Relaxed surfaces of ZnCu3 (Pm-3m)

Miller indices refer to the conventional cell with roughly a = 3.6 Å. A slab's termination, or an adsorbate's site, needn't be the most stable one. Unless it was free, the lattice is the bulk crystal's, which may come from another functional.

A (221) slab (54 Cu and 18 Zn atoms), relaxed in r2SCAN:
72
Lattice="5.1259 0 0 0 15.3776 0 0 0 25.0136" pbc="T T F"
Cu 1.272 1.16 7.24
Cu 3.854 1.16 7.24
Zn 2.563 14.426 7.587
Zn 0 6.815 7.739
Cu 2.563 6.802 7.823
Cu 0 14.472 7.755
Cu 1.267 4.723 8.309
Cu 3.859 4.723 8.309
Cu 1.285 12.391 8.341
Cu 3.841 12.391 8.341
Zn 0 10.251 8.748
Cu 0 2.608 8.83
Zn 2.563 2.633 8.78
Cu 2.563 10.276 8.887
Cu 1.274 8.178 9.432
Cu 3.852 8.178 9.432
Cu 1.289 0.437 9.55
Cu 3.837 0.437 9.55
Cu 0 6.009 10.139
Zn 2.563 5.998 10.134
Zn 0 13.681 10.135
Cu 2.563 13.687 10.115
Cu 1.281 3.849 10.685
Cu 3.845 3.849 10.685
Cu 1.28 11.522 10.694
Cu 3.846 11.522 10.694
Zn 0 1.732 11.297
Cu 2.563 1.741 11.283
Cu 0 9.394 11.267
Zn 2.563 9.381 11.283
Cu 1.282 7.274 11.901
Cu 3.844 7.274 11.901
Cu 1.282 14.97 11.934
Cu 3.843 14.97 11.934
Zn 0 5.126 12.507
Cu 2.563 5.126 12.507
Cu 0 12.815 12.507
Zn 2.563 12.815 12.507
Cu 1.282 2.978 13.112
Cu 3.844 2.978 13.112
Cu 1.282 10.66 13.08
Cu 3.843 10.66 13.08
Cu 0 0.858 13.747
Zn 2.563 0.871 13.73
Zn 0 8.52 13.716
Cu 2.563 8.51 13.73
Cu 1.281 6.402 14.329
Cu 3.845 6.402 14.329
Cu 1.28 14.107 14.319
Cu 3.846 14.107 14.319
Cu 0 4.243 14.874
Zn 2.563 4.254 14.88
Zn 0 11.949 14.879
Cu 2.563 11.942 14.899
Cu 1.289 9.815 15.464
Cu 3.837 9.815 15.464
Cu 1.274 2.074 15.582
Cu 3.852 2.074 15.582
Cu 2.563 15.353 16.127
Cu 0 7.644 16.183
Zn 2.563 7.619 16.233
Zn 0 0 16.265
Cu 1.267 5.528 16.704
Cu 3.859 5.528 16.704
Cu 1.285 13.238 16.672
Cu 3.841 13.238 16.672
Cu 2.563 3.45 17.19
Zn 0 3.437 17.274
Cu 0 11.158 17.259
Zn 2.563 11.203 17.427
Cu 1.272 9.092 17.774
Cu 3.854 9.092 17.774
